Relaxed structures from a DFT study of the etch step (*O)2SiF2 + CH3F(g) → (*O)SiF3 + *OCH3 (CH3F breaking the Si-O back bond; once the site has reacted with 1 HF) on α-cristobalite SiO2(101) with 4.9 F per nm²

They can include metastable forms, forms that only their symmetry keeps from distorting, and reference structures, such as a clean host or a free molecule. Many lattices were held, and may come from another functional. Learned potentials proposed many of the starting structures, and made any amorphous part.

A slab (1 C, 10 F, 12 H, 56 O and 32 Si atoms), relaxed in r2SCAN+rVV10 with the first 40 atoms held:
111
Lattice="12.8567 0 0 -2.0524 12.6918 0 0 0 25" pbc="T T F"
H 7.08 2.814 6
H 3.353 5.987 6
H -0.375 9.16 6
H 8.755 12.333 6
H 1.73 0.184 6.474
H 10.859 3.357 6.474
H 7.132 6.53 6.474
H 3.405 9.703 6.474
O 5.86 1.102 7.332
O 2.133 4.275 7.332
O 11.262 7.448 7.332
O 7.535 10.621 7.332
Si 6.589 2.542 7.355
Si 2.862 5.715 7.355
Si -0.866 8.888 7.355
Si 8.264 12.061 7.355
Si 2.254 0.295 7.843
O 9.267 0.518 7.774
Si 11.383 3.467 7.843
O 5.539 3.691 7.774
Si 7.656 6.64 7.843
O 1.812 6.864 7.774
Si 3.929 9.813 7.843
O 10.941 10.037 7.774
O 0 2.816 7.898
O 9.129 5.989 7.898
O 5.402 9.162 7.898
O 1.675 12.335 7.898
Si 5.232 0.017 8.345
O 2.383 1.84 8.29
Si 1.505 3.19 8.345
O 11.512 5.013 8.29
Si 10.634 6.363 8.345
O 7.785 8.186 8.29
Si 6.907 9.536 8.345
O 4.058 11.358 8.29
O 7.806 2.577 8.414
O 4.078 5.75 8.414
O 0.351 8.923 8.414
O 9.481 12.096 8.414
Si 9.104 1.718 8.846
Si 5.378 4.892 8.847
Si 1.65 8.067 8.844
Si 10.78 11.239 8.844
O 10.408 2.675 8.867
O 6.684 5.844 8.868
O 2.956 9.018 8.87
O -0.772 12.194 8.869
O 5.265 0.644 9.834
O 1.529 3.813 9.838
O 10.66 6.99 9.837
O 6.924 10.17 9.831
O 8.899 1.121 10.328
O 5.175 4.303 10.336
O 1.437 7.483 10.332
O 10.585 10.648 10.333
O 5.83 8.247 11.241
Si 4.691 0.397 11.317
O 0.145 2.126 11.289
Si 0.931 3.539 11.31
O 9.303 5.331 11.333
Si 10.096 6.74 11.328
Si 6.362 9.785 11.293
O 1.992 11.611 11.381
O 3.531 1.486 11.633
O -0.098 4.714 11.707
O 9.079 7.922 11.734
O 5.134 10.773 11.655
Si 9.478 1.307 11.823
Si 5.753 4.375 11.845
O 3.544 6.98 11.845
Si 2.062 7.619 11.817
Si -1.675 10.831 11.825
O 7.238 3.739 11.91
O -0.197 10.185 11.915
O 10.926 0.599 11.951
O 9.678 2.874 12.181
O -1.546 12.389 12.23
Si 12.441 1.011 12.308
Si 8.742 4.176 12.304
Si 5.067 7.28 12.277
O 2.185 9.162 12.279
Si 1.32 10.515 12.346
O 5.85 0.632 12.402
O 2.123 3.544 12.401
O 5.868 5.895 12.371
O 11.315 6.767 12.389
O 7.554 9.936 12.38
H 4.789 10.674 12.553
Si 3.42 2.654 12.748
O 4.751 3.552 12.795
Si -0.236 5.909 12.783
O 1.087 6.824 12.824
Si 8.884 9.124 12.791
O 10.177 10.083 12.839
O 8.464 0.61 12.851
Si 7.008 0.513 13.501
F 5.072 7.994 13.685
F 12.513 1.592 13.771
F 8.781 4.714 13.781
F 1.352 11.068 13.82
F 3.231 2.011 14.167
F -0.44 5.314 14.22
F 8.69 8.549 14.239
F 4.789 11.798 14.2
H 8.095 11.782 14.367
F 6.791 1.647 14.557
C 8.131 12.139 15.4
H 11.073 0.059 15.562
F 9.057 0.239 15.626
H 8.109 11.296 16.094

A slab (1 C, 10 F, 12 H, 56 O and 32 Si atoms), relaxed in r2SCAN+rVV10 with the first 40 atoms held:
111
Lattice="12.8567 0 0 -2.0524 12.6918 0 0 0 25" pbc="T T F"
H 7.08 2.814 6
H 3.353 5.987 6
H -0.375 9.16 6
H 8.755 12.333 6
H 1.73 0.184 6.474
H 10.859 3.357 6.474
H 7.132 6.53 6.474
H 3.405 9.703 6.474
O 5.86 1.102 7.332
O 2.133 4.275 7.332
O 11.262 7.448 7.332
O 7.535 10.621 7.332
Si 6.589 2.542 7.355
Si 2.862 5.715 7.355
Si -0.866 8.888 7.355
Si 8.264 12.061 7.355
Si 2.254 0.295 7.843
O 9.267 0.518 7.774
Si 11.383 3.467 7.843
O 5.539 3.691 7.774
Si 7.656 6.64 7.843
O 1.812 6.864 7.774
Si 3.929 9.813 7.843
O 10.941 10.037 7.774
O 0 2.816 7.898
O 9.129 5.989 7.898
O 5.402 9.162 7.898
O 1.675 12.335 7.898
Si 5.232 0.017 8.345
O 2.383 1.84 8.29
Si 1.505 3.19 8.345
O 11.512 5.013 8.29
Si 10.634 6.363 8.345
O 7.785 8.186 8.29
Si 6.907 9.536 8.345
O 4.058 11.358 8.29
O 7.806 2.577 8.414
O 4.078 5.75 8.414
O 0.351 8.923 8.414
O 9.481 12.096 8.414
Si 9.099 1.716 8.846
Si 5.377 4.891 8.849
Si 1.65 8.064 8.844
Si 10.78 11.239 8.844
O 10.407 2.671 8.871
O 6.684 5.842 8.869
O 2.952 9.022 8.867
O -0.775 12.199 8.868
O 1.508 3.901 9.788
O 10.664 6.98 9.84
O 6.978 10.156 9.828
O 5.259 0.638 9.852
O 8.873 1.122 10.333
O 5.18 4.293 10.338
O 1.452 7.46 10.327
O 10.604 10.642 10.332
O 5.715 8.36 11.241
Si 4.656 0.423 11.333
Si 1.066 3.656 11.31
Si 10.142 6.699 11.341
Si 6.369 9.843 11.297
O 0.527 2.143 11.415
O 9.469 5.23 11.371
O 1.877 11.676 11.362
O 11.178 0.74 11.573
Si 9.646 1.228 11.742
O 3.578 1.587 11.683
O 5.223 10.898 11.686
O 7.315 3.779 11.824
Si 5.834 4.412 11.816
O -0.06 4.714 11.766
Si 2.091 7.628 11.804
O 9.071 7.83 11.758
Si -1.647 10.781 11.824
O 3.556 6.959 11.862
O -0.184 10.105 11.921
H 5.576 11.726 12.055
Si 12.611 1.014 12.246
O 2.363 3.872 12.24
O 2.238 9.187 12.197
O 9.677 2.754 12.278
Si 8.809 4.107 12.321
O 5.934 5.952 12.281
Si 5.072 7.31 12.276
Si 1.328 10.503 12.318
O -1.466 12.332 12.252
O 11.367 6.802 12.387
O 7.587 9.894 12.367
O 5.823 0.538 12.459
Si 3.487 2.828 12.722
O 8.909 0.214 12.778
O 4.912 3.565 12.842
Si -0.197 5.943 12.811
O 1.117 6.867 12.839
Si 8.896 9.065 12.785
O 10.191 10.027 12.818
F 12.429 1.511 13.731
F 5.112 7.93 13.723
F 8.798 4.65 13.797
F 1.39 11.029 13.803
H 8.561 12.226 13.79
Si 6.162 0.534 14.025
C 7.541 12.551 14.005
F 3.038 2.314 14.133
F 8.705 8.513 14.243
F -0.41 5.37 14.256
F 7.143 1.71 14.367
F 4.744 11.857 14.448
H 6.997 11.728 14.457
H 9.611 0.718 14.68
F 4.885 0.716 14.905

A slab (1 C, 10 F, 12 H, 56 O and 32 Si atoms), relaxed in r2SCAN+rVV10 with the first 40 atoms held:
111
Lattice="12.8567 0 0 -2.0524 12.6918 0 0 0 25" pbc="T T F"
H 7.08 2.814 6
H 3.353 5.987 6
H -0.375 9.16 6
H 8.755 12.333 6
H 1.73 0.184 6.474
H 10.859 3.357 6.474
H 7.132 6.53 6.474
H 3.405 9.703 6.474
O 5.86 1.102 7.332
O 2.133 4.275 7.332
O 11.262 7.448 7.332
O 7.535 10.621 7.332
Si 6.589 2.542 7.355
Si 2.862 5.715 7.355
Si -0.866 8.888 7.355
Si 8.264 12.061 7.355
Si 2.254 0.295 7.843
O 9.267 0.518 7.774
Si 11.383 3.467 7.843
O 5.539 3.691 7.774
Si 7.656 6.64 7.843
O 1.812 6.864 7.774
Si 3.929 9.813 7.843
O 10.941 10.037 7.774
O 0 2.816 7.898
O 9.129 5.989 7.898
O 5.402 9.162 7.898
O 1.675 12.335 7.898
Si 5.232 0.017 8.345
O 2.383 1.84 8.29
Si 1.505 3.19 8.345
O 11.512 5.013 8.29
Si 10.634 6.363 8.345
O 7.785 8.186 8.29
Si 6.907 9.536 8.345
O 4.058 11.358 8.29
O 7.806 2.577 8.414
O 4.078 5.75 8.414
O 0.351 8.923 8.414
O 9.481 12.096 8.414
Si 9.105 1.716 8.849
Si 5.378 4.892 8.847
Si 1.65 8.067 8.842
Si 10.78 11.239 8.845
O 10.406 2.677 8.864
O 6.683 5.844 8.867
O 2.956 9.018 8.869
O -0.772 12.192 8.867
O 5.261 0.642 9.836
O 1.531 3.819 9.834
O 10.661 6.988 9.836
O 6.914 10.173 9.831
O 8.919 1.116 10.33
O 5.175 4.303 10.336
O 1.437 7.482 10.33
O 10.585 10.645 10.332
O 5.812 8.258 11.239
Si 4.672 0.405 11.314
O 0.148 2.127 11.276
Si 0.925 3.544 11.302
O 9.278 5.347 11.336
Si 10.083 6.749 11.323
Si 6.353 9.794 11.295
O 1.969 11.623 11.384
O 3.521 1.505 11.62
O -0.107 4.72 11.691
O 9.075 7.941 11.713
O 5.127 10.783 11.668
Si 9.49 1.31 11.831
Si 5.748 4.381 11.847
Si 2.057 7.623 11.815
Si -1.679 10.831 11.825
O 7.23 3.74 11.923
O 3.537 6.978 11.85
O -0.204 10.176 11.919
O 10.938 0.612 11.974
O 9.679 2.887 12.155
O -1.536 12.39 12.217
Si 12.457 1.016 12.311
Si 8.737 4.178 12.301
Si 5.059 7.286 12.277
O 2.185 9.168 12.269
Si 1.311 10.516 12.346
O 5.821 0.638 12.411
O 2.115 3.562 12.396
O 5.867 5.904 12.365
O 11.299 6.765 12.389
O 7.544 9.939 12.381
H 4.79 10.674 12.567
Si 3.409 2.667 12.741
O 8.449 0.603 12.822
O 4.74 3.565 12.797
Si -0.246 5.912 12.769
O 1.073 6.832 12.818
Si 8.876 9.132 12.787
O 10.17 10.088 12.838
Si 7.002 0.546 13.482
F 5.067 7.995 13.688
F 12.589 1.615 13.762
F 8.792 4.703 13.786
F 1.35 11.061 13.823
F 3.218 2.019 14.158
F -0.447 5.305 14.205
F 8.687 8.524 14.223
F 4.804 11.866 14.252
F 6.822 1.707 14.52
F 9.908 1.69 14.902
H 10.866 3.468 15.088
C 10.483 2.669 15.722
H 11.295 2.209 16.286
H 9.707 3.047 16.389

A slab (1 C, 10 F, 12 H, 56 O and 32 Si atoms), relaxed in r2SCAN+rVV10 with the first 40 atoms held:
111
Lattice="12.8567 0 0 -2.0524 12.6918 0 0 0 25" pbc="T T F"
H 7.08 2.814 6
H 3.353 5.987 6
H -0.375 9.16 6
H 8.755 12.333 6
H 1.73 0.184 6.474
H 10.859 3.357 6.474
H 7.132 6.53 6.474
H 3.405 9.703 6.474
O 5.86 1.102 7.332
O 2.133 4.275 7.332
O 11.262 7.448 7.332
O 7.535 10.621 7.332
Si 6.589 2.542 7.355
Si 2.862 5.715 7.355
Si -0.866 8.888 7.355
Si 8.264 12.061 7.355
Si 2.254 0.295 7.843
O 9.267 0.518 7.774
Si 11.383 3.467 7.843
O 5.539 3.691 7.774
Si 7.656 6.64 7.843
O 1.812 6.864 7.774
Si 3.929 9.813 7.843
O 10.941 10.037 7.774
O 0 2.816 7.898
O 9.129 5.989 7.898
O 5.402 9.162 7.898
O 1.675 12.335 7.898
Si 5.232 0.017 8.345
O 2.383 1.84 8.29
Si 1.505 3.19 8.345
O 11.512 5.013 8.29
Si 10.634 6.363 8.345
O 7.785 8.186 8.29
Si 6.907 9.536 8.345
O 4.058 11.358 8.29
O 7.806 2.577 8.414
O 4.078 5.75 8.414
O 0.351 8.923 8.414
O 9.481 12.096 8.414
Si 9.103 1.716 8.848
Si 5.378 4.892 8.847
Si 1.65 8.067 8.844
Si 10.78 11.239 8.844
O 10.407 2.673 8.866
O 6.683 5.845 8.867
O 2.956 9.018 8.868
O -0.772 12.193 8.868
O 5.261 0.646 9.832
O 1.534 3.822 9.832
O 10.664 6.989 9.835
O 6.924 10.176 9.829
O 8.902 1.121 10.334
O 5.179 4.302 10.336
O 1.44 7.483 10.333
O 10.586 10.648 10.332
O 5.818 8.273 11.248
Si 4.7 0.418 11.322
O 0.156 2.134 11.275
Si 0.935 3.551 11.303
O 9.298 5.346 11.343
Si 10.097 6.752 11.327
Si 6.367 9.805 11.296
O 2.008 11.633 11.419
O 3.54 1.51 11.632
O -0.099 4.725 11.694
O 9.086 7.942 11.718
O 5.151 10.807 11.66
Si 9.486 1.312 11.825
Si 5.757 4.388 11.845
O 3.547 6.983 11.844
Si 2.065 7.624 11.817
Si -1.667 10.834 11.822
O 7.241 3.747 11.917
O -0.187 10.194 11.902
O 10.938 0.614 11.953
O 9.684 2.883 12.175
O -1.535 12.396 12.216
Si 12.457 1.02 12.296
Si 8.745 4.183 12.308
Si 5.067 7.292 12.279
O 2.191 9.169 12.271
O 5.875 0.68 12.382
O 2.125 3.564 12.395
O 5.881 5.913 12.355
O 11.316 6.775 12.387
O 7.564 9.95 12.378
Si 1.325 10.52 12.356
H 4.806 10.711 12.558
Si 3.422 2.676 12.747
O 4.75 3.579 12.801
Si -0.236 5.914 12.777
O 1.087 6.829 12.822
Si 8.89 9.135 12.788
O 10.188 10.09 12.84
O 8.483 0.627 12.874
Si 7.014 0.55 13.5
F 5.07 7.991 13.694
F 12.55 1.61 13.756
F 8.794 4.702 13.793
F 1.339 11.047 13.84
F 3.23 2.03 14.165
F -0.443 5.305 14.208
F 8.697 8.536 14.226
F 4.755 11.847 14.207
F 6.804 1.709 14.532
H 8.683 12.661 14.91
H 10.151 1.663 15.03
C 10.209 0.695 15.534
F 8.914 0.229 15.754
H 10.71 0.803 16.496

A slab (1 C, 10 F, 12 H, 56 O and 32 Si atoms), relaxed in r2SCAN+rVV10 with the first 40 atoms held:
111
Lattice="12.8567 0 0 -2.0524 12.6918 0 0 0 25" pbc="T T F"
H 7.08 2.814 6
H 3.353 5.987 6
H -0.375 9.16 6
H 8.755 12.333 6
H 1.73 0.184 6.474
H 10.859 3.357 6.474
H 7.132 6.53 6.474
H 3.405 9.703 6.474
O 5.86 1.102 7.332
O 2.133 4.275 7.332
O 11.262 7.448 7.332
O 7.535 10.621 7.332
Si 6.589 2.542 7.355
Si 2.862 5.715 7.355
Si -0.866 8.888 7.355
Si 8.264 12.061 7.355
Si 2.254 0.295 7.843
O 9.267 0.518 7.774
Si 11.383 3.467 7.843
O 5.539 3.691 7.774
Si 7.656 6.64 7.843
O 1.812 6.864 7.774
Si 3.929 9.813 7.843
O 10.941 10.037 7.774
O 0 2.816 7.898
O 9.129 5.989 7.898
O 5.402 9.162 7.898
O 1.675 12.335 7.898
Si 5.232 0.017 8.345
O 2.383 1.84 8.29
Si 1.505 3.19 8.345
O 11.512 5.013 8.29
Si 10.634 6.363 8.345
O 7.785 8.186 8.29
Si 6.907 9.536 8.345
O 4.058 11.358 8.29
O 7.806 2.577 8.414
O 4.078 5.75 8.414
O 0.351 8.923 8.414
O 9.481 12.096 8.414
Si 9.103 1.716 8.847
Si 5.378 4.892 8.847
Si 1.65 8.067 8.843
Si 10.78 11.239 8.845
O 10.407 2.673 8.866
O 6.683 5.844 8.867
O 2.955 9.019 8.868
O -0.772 12.192 8.868
O 5.263 0.646 9.834
O 1.531 3.819 9.833
O 10.668 6.991 9.834
O 6.919 10.176 9.83
O 8.897 1.119 10.331
O 5.179 4.299 10.336
O 1.442 7.48 10.331
O 10.583 10.646 10.331
O 5.826 8.259 11.241
Si 4.699 0.402 11.32
O 0.183 2.119 11.295
Si 0.944 3.545 11.309
O 9.316 5.33 11.33
Si 10.105 6.741 11.325
Si 6.372 9.792 11.298
O 2.006 11.617 11.396
O 3.544 1.491 11.65
O -0.094 4.711 11.705
O 9.085 7.921 11.723
O 5.153 10.787 11.68
Si 9.503 1.304 11.816
Si 5.769 4.379 11.841
O 3.553 6.974 11.837
Si 2.071 7.614 11.814
Si -1.667 10.821 11.821
O 10.951 0.602 11.921
O 7.253 3.739 11.901
O -0.186 10.176 11.887
O 9.694 2.872 12.172
O -1.528 12.378 12.226
Si 12.463 1.003 12.304
Si 8.757 4.174 12.299
Si 5.073 7.282 12.275
O 2.198 9.16 12.269
Si 1.324 10.507 12.338
O 5.872 0.64 12.393
O 2.149 3.574 12.385
O 5.884 5.902 12.359
O 11.324 6.766 12.386
O 7.572 9.936 12.374
H 4.798 10.653 12.57
Si 3.433 2.674 12.747
O 4.774 3.556 12.8
Si -0.23 5.906 12.784
O 1.095 6.821 12.82
Si 8.895 9.118 12.791
O 10.197 10.065 12.837
O 8.505 0.607 12.865
Si 7.034 0.535 13.482
F 5.073 7.989 13.686
F 12.522 1.583 13.766
F 8.793 4.704 13.779
F 1.338 11.049 13.818
F 3.225 2.049 14.175
F -0.432 5.308 14.218
F 8.696 8.523 14.229
F 4.819 11.859 14.249
F 6.856 1.702 14.515
H 2.261 12.659 15.489
H 4.954 1.41 16.339
C 4.529 0.413 16.462
H 3.615 0.462 17.056
F 3.4 12.303 17.124

A slab (1 C, 10 F, 12 H, 56 O and 32 Si atoms), relaxed in r2SCAN+rVV10 with the first 40 atoms held:
111
Lattice="12.8567 0 0 -2.0524 12.6918 0 0 0 25" pbc="T T F"
H 7.08 2.814 6
H 3.353 5.987 6
H -0.375 9.16 6
H 8.755 12.333 6
H 1.73 0.184 6.474
H 10.859 3.357 6.474
H 7.132 6.53 6.474
H 3.405 9.703 6.474
O 5.86 1.102 7.332
O 2.133 4.275 7.332
O 11.262 7.448 7.332
O 7.535 10.621 7.332
Si 6.589 2.542 7.355
Si 2.862 5.715 7.355
Si -0.866 8.888 7.355
Si 8.264 12.061 7.355
Si 2.254 0.295 7.843
O 9.267 0.518 7.774
Si 11.383 3.467 7.843
O 5.539 3.691 7.774
Si 7.656 6.64 7.843
O 1.812 6.864 7.774
Si 3.929 9.813 7.843
O 10.941 10.037 7.774
O 0 2.816 7.898
O 9.129 5.989 7.898
O 5.402 9.162 7.898
O 1.675 12.335 7.898
Si 5.232 0.017 8.345
O 2.383 1.84 8.29
Si 1.505 3.19 8.345
O 11.512 5.013 8.29
Si 10.634 6.363 8.345
O 7.785 8.186 8.29
Si 6.907 9.536 8.345
O 4.058 11.358 8.29
O 7.806 2.577 8.414
O 4.078 5.75 8.414
O 0.351 8.923 8.414
O 9.481 12.096 8.414
Si 9.103 1.718 8.847
Si 5.378 4.892 8.847
Si 1.651 8.067 8.844
Si 10.78 11.239 8.844
O 10.407 2.673 8.865
O 6.683 5.844 8.866
O 2.956 9.018 8.868
O -0.772 12.193 8.868
O 5.267 0.643 9.834
O 1.527 3.812 9.837
O 10.662 6.99 9.836
O 6.927 10.174 9.829
O 8.898 1.123 10.329
O 5.177 4.303 10.337
O 1.44 7.484 10.333
O 10.584 10.646 10.331
O 5.818 8.256 11.23
Si 4.693 0.407 11.319
O 0.148 2.132 11.301
Si 0.932 3.546 11.312
O 9.306 5.329 11.33
Si 10.095 6.74 11.325
Si 6.358 9.791 11.288
O 1.988 11.626 11.393
O 3.539 1.504 11.627
O 5.134 10.786 11.643
O -0.094 4.726 11.7
O 9.074 7.921 11.726
Si 9.479 1.307 11.823
Si 5.756 4.382 11.846
Si 2.061 7.626 11.819
Si -1.676 10.831 11.822
O 10.927 0.6 11.945
O 7.24 3.745 11.913
O 3.542 6.984 11.852
O -0.198 10.186 11.91
O 9.676 2.873 12.184
O -1.546 12.389 12.223
Si 12.441 1.011 12.311
Si 8.745 4.179 12.308
Si 5.066 7.288 12.274
O 2.188 9.172 12.272
Si 1.316 10.521 12.348
O 5.854 0.641 12.403
O 2.129 3.56 12.398
O 5.874 5.906 12.363
O 11.312 6.771 12.388
O 7.548 9.934 12.379
H 4.767 10.676 12.53
Si 3.423 2.667 12.747
O 8.468 0.605 12.85
O 4.754 3.566 12.801
Si -0.237 5.915 12.783
O 1.082 6.836 12.825
Si 8.88 9.123 12.785
O 10.174 10.081 12.834
Si 7.013 0.518 13.501
F 5.082 8.005 13.681
F 12.507 1.58 13.778
F 8.787 4.724 13.782
F 1.342 11.065 13.825
F 3.231 2.017 14.162
F -0.441 5.314 14.216
F 8.686 8.545 14.234
F 4.785 11.802 14.201
H 8.255 11.898 14.37
F 6.802 1.655 14.554
C 7.911 11.87 15.407
F 9.06 0.224 15.596
H 7.401 10.926 15.611
H 8.749 12.01 16.092

A slab (1 C, 10 F, 12 H, 56 O and 32 Si atoms), relaxed in r2SCAN+rVV10 with the first 40 atoms held:
111
Lattice="12.8567 0 0 -2.0524 12.6918 0 0 0 25" pbc="T T F"
H 7.08 2.814 6
H 3.353 5.987 6
H -0.375 9.16 6
H 8.755 12.333 6
H 1.73 0.184 6.474
H 10.859 3.357 6.474
H 7.132 6.53 6.474
H 3.405 9.703 6.474
O 5.86 1.102 7.332
O 2.133 4.275 7.332
O 11.262 7.448 7.332
O 7.535 10.621 7.332
Si 6.589 2.542 7.355
Si 2.862 5.715 7.355
Si -0.866 8.888 7.355
Si 8.264 12.061 7.355
Si 2.254 0.295 7.843
O 9.267 0.518 7.774
Si 11.383 3.467 7.843
O 5.539 3.691 7.774
Si 7.656 6.64 7.843
O 1.812 6.864 7.774
Si 3.929 9.813 7.843
O 10.941 10.037 7.774
O 0 2.816 7.898
O 9.129 5.989 7.898
O 5.402 9.162 7.898
O 1.675 12.335 7.898
Si 5.232 0.017 8.345
O 2.383 1.84 8.29
Si 1.505 3.19 8.345
O 11.512 5.013 8.29
Si 10.634 6.363 8.345
O 7.785 8.186 8.29
Si 6.907 9.536 8.345
O 4.058 11.358 8.29
O 7.806 2.577 8.414
O 4.078 5.75 8.414
O 0.351 8.923 8.414
O 9.481 12.096 8.414
Si 9.098 1.713 8.848
Si 5.377 4.891 8.847
Si 1.651 8.065 8.844
Si 10.779 11.238 8.845
O 10.406 2.669 8.871
O 6.683 5.843 8.868
O 2.953 9.022 8.867
O -0.774 12.196 8.868
O 5.255 0.653 9.835
O 1.547 3.869 9.809
O 10.663 6.997 9.833
O 6.954 10.179 9.822
O 8.881 1.105 10.337
O 5.181 4.291 10.335
O 1.461 7.459 10.327
O 10.587 10.643 10.33
Si 4.721 0.383 11.33
Si 1.077 3.583 11.321
O 9.465 5.248 11.347
Si 10.152 6.712 11.337
O 5.81 8.34 11.288
Si 6.385 9.855 11.304
O 0.488 2.084 11.353
O 1.943 11.631 11.358
O 11.153 0.681 11.609
Si 9.648 1.24 11.748
O 5.152 10.79 11.713
O 3.629 1.501 11.772
O 7.327 3.766 11.807
Si 5.845 4.402 11.807
O -0.036 4.66 11.771
O 3.595 6.962 11.825
Si 2.115 7.604 11.801
O 9.077 7.832 11.777
O -0.156 10.095 11.837
Si -1.627 10.758 11.809
H 5.174 11.75 11.841
Si 12.603 0.974 12.243
O 9.705 2.777 12.236
O 2.243 9.153 12.232
O 6.009 0.477 12.313
O 2.338 3.725 12.319
Si 8.819 4.119 12.291
O 5.958 5.935 12.289
Si 5.104 7.298 12.286
O 7.645 9.976 12.326
Si 1.34 10.477 12.299
O -1.458 12.304 12.259
O 11.399 6.776 12.36
Si 3.539 2.76 12.779
O 4.925 3.568 12.837
Si -0.175 5.905 12.797
O 1.156 6.807 12.822
Si 8.913 9.089 12.783
O 10.259 9.968 12.817
O 8.899 0.322 12.861
C 5.876 0.335 13.742
F 12.452 1.533 13.708
F 5.098 7.897 13.742
F 8.804 4.646 13.774
F 1.323 11.006 13.785
H 4.11 12.015 14.031
H 4.852 0.514 14.078
H 6.532 1.068 14.216
F 3.226 2.241 14.232
F -0.407 5.355 14.248
F 8.655 8.56 14.238
Si 7.206 12.404 14.304
F 8.703 11.937 14.356
F 6.281 11.189 14.632
F 9.041 0.804 15.405

A slab (1 C, 10 F, 12 H, 56 O and 32 Si atoms), relaxed in r2SCAN+rVV10 with the first 40 atoms held:
111
Lattice="12.8567 0 0 -2.0524 12.6918 0 0 0 25" pbc="T T F"
H 7.08 2.814 6
H 3.353 5.987 6
H -0.375 9.16 6
H 8.755 12.333 6
H 1.73 0.184 6.474
H 10.859 3.357 6.474
H 7.132 6.53 6.474
H 3.405 9.703 6.474
O 5.86 1.102 7.332
O 2.133 4.275 7.332
O 11.262 7.448 7.332
O 7.535 10.621 7.332
Si 6.589 2.542 7.355
Si 2.862 5.715 7.355
Si -0.866 8.888 7.355
Si 8.264 12.061 7.355
Si 2.254 0.295 7.843
O 9.267 0.518 7.774
Si 11.383 3.467 7.843
O 5.539 3.691 7.774
Si 7.656 6.64 7.843
O 1.812 6.864 7.774
Si 3.929 9.813 7.843
O 10.941 10.037 7.774
O 0 2.816 7.898
O 9.129 5.989 7.898
O 5.402 9.162 7.898
O 1.675 12.335 7.898
Si 5.232 0.017 8.345
O 2.383 1.84 8.29
Si 1.505 3.19 8.345
O 11.512 5.013 8.29
Si 10.634 6.363 8.345
O 7.785 8.186 8.29
Si 6.907 9.536 8.345
O 4.058 11.358 8.29
O 7.806 2.577 8.414
O 4.078 5.75 8.414
O 0.351 8.923 8.414
O 9.481 12.096 8.414
Si 9.099 1.716 8.846
Si 5.376 4.891 8.849
Si 1.651 8.064 8.844
Si 10.78 11.239 8.845
O 10.407 2.671 8.87
O 6.684 5.842 8.868
O 2.952 9.021 8.867
O -0.775 12.198 8.868
O 5.26 0.647 9.848
O 1.505 3.9 9.787
O 10.669 6.982 9.839
O 6.978 10.158 9.827
O 8.874 1.124 10.334
O 5.179 4.292 10.339
O 1.454 7.46 10.328
O 10.604 10.644 10.333
O 5.724 8.358 11.244
Si 4.673 0.428 11.334
Si 1.078 3.657 11.313
Si 10.15 6.694 11.339
Si 6.379 9.841 11.299
O 0.553 2.139 11.432
O 9.481 5.223 11.363
O 1.904 11.676 11.365
O 11.189 0.755 11.561
Si 9.654 1.23 11.74
O 3.591 1.581 11.701
O 5.234 10.893 11.699
O 7.319 3.782 11.815
Si 5.838 4.412 11.816
O -0.05 4.709 11.775
Si 2.097 7.628 11.804
O 9.075 7.82 11.759
Si -1.64 10.779 11.823
O 3.562 6.96 11.857
O -0.17 10.117 11.906
H 5.589 11.722 12.063
O 2.387 3.883 12.225
O 2.244 9.186 12.196
Si 12.617 1.016 12.251
O 9.675 2.752 12.286
Si 8.812 4.108 12.317
O 5.938 5.951 12.282
Si 5.077 7.31 12.277
Si 1.341 10.507 12.315
O -1.471 12.328 12.261
O 5.859 0.55 12.44
O 11.376 6.798 12.386
O 7.605 9.893 12.36
Si 3.494 2.832 12.728
O 8.925 0.205 12.771
O 4.924 3.562 12.848
Si -0.189 5.942 12.816
O 1.124 6.866 12.84
Si 8.908 9.057 12.784
O 10.21 10.009 12.817
F 12.421 1.512 13.734
F 5.115 7.929 13.725
F 8.795 4.665 13.788
F 1.395 11.031 13.801
H 8.577 12.202 13.774
Si 6.193 0.57 14.007
C 7.561 12.535 13.994
F 3.024 2.338 14.138
F 8.71 8.509 14.243
F 7.18 1.744 14.337
F -0.404 5.375 14.262
H 7.014 11.715 14.448
F 4.762 11.896 14.456
H 9.64 0.701 14.67
F 4.909 0.777 14.873
